Relaxed point defects in Ta5NbC4 (C2/m)

Each is one defect in a periodic cell, named by the atoms that it adds and removes. Nearby atoms may have rearranged, and its site needn't be the most stable one. Unless it was free, the lattice is the bulk crystal's, which may come from another functional.

V in place of one Ta atom (C24Nb6Ta29V), relaxed in r2SCAN:
60
Lattice="2.975 0 -12.135 8.306 -4.6665 -6.0646 -16.6121 0 12.1291" pbc="T T T"
C 8.397 -4.664 -15.669
Ta 5.486 -4.664 -13.164
C 2.557 -4.664 -10.656
C 2.575 -1.556 -10.646
Ta 4.724 -4.664 -10.067
C 6.898 -4.664 -9.616
C 0.082 -3.109 -9.61
Nb 2.242 -3.108 -9.102
C 4.393 -3.107 -8.59
Ta -0.251 -4.664 -8.138
Ta -0.252 -1.553 -8.135
C 1.909 -4.664 -7.552
C 1.918 -1.551 -7.55
Ta 4.037 -4.664 -7.108
Ta -2.803 -3.107 -7.103
Ta 8.302 -4.664 -6.061
Ta 1.505 -3.107 -6.063
Ta -1.036 -4.664 -5.026
Ta -1.04 -1.557 -5.029
C 1.086 -4.664 -4.578
C -5.731 -3.106 -4.582
C 1.085 -1.555 -4.576
Ta 3.239 -4.664 -3.97
Ta -3.567 -3.121 -3.987
Ta 3.235 -1.554 -3.971
C -1.409 -3.127 -3.539
C -8.224 -1.553 -3.546
Nb -6.059 -4.664 -3.033
Nb 0.731 -3.117 -3.029
Nb -6.064 -1.554 -3.037
C -3.856 -4.664 -2.495
C 2.894 -3.111 -2.503
C -3.913 -1.555 -2.525
V -1.722 -4.664 -2.206
Ta -8.558 -3.109 -2.071
Ta -1.745 -1.56 -2.09
C 0.34 -4.664 -1.501
C -6.388 -3.111 -1.486
C 0.401 -1.557 -1.488
Ta -4.254 -3.114 -1.043
Ta -11.109 -1.555 -1.038
Ta -6.8 -4.664 0.002
Ta -0.032 -3.117 -0.015
Ta -6.801 -1.555 0.002
Ta -2.548 -4.664 1.046
Ta -9.346 -3.105 1.036
Ta -2.531 -1.554 1.047
C -7.221 -3.107 1.489
Ta -5.071 -3.108 2.094
Ta -11.873 -1.541 2.078
C -9.715 -1.535 2.526
Nb -7.564 -4.664 3.034
Nb -7.575 -1.545 3.036
C -5.408 -4.664 3.562
C -5.412 -1.551 3.562
Ta -10.051 -3.102 3.974
C -7.905 -3.105 4.576
Ta -12.56 -1.547 5.021
Ta -8.338 -1.545 6.049
Ta -10.837 -3.108 7.111
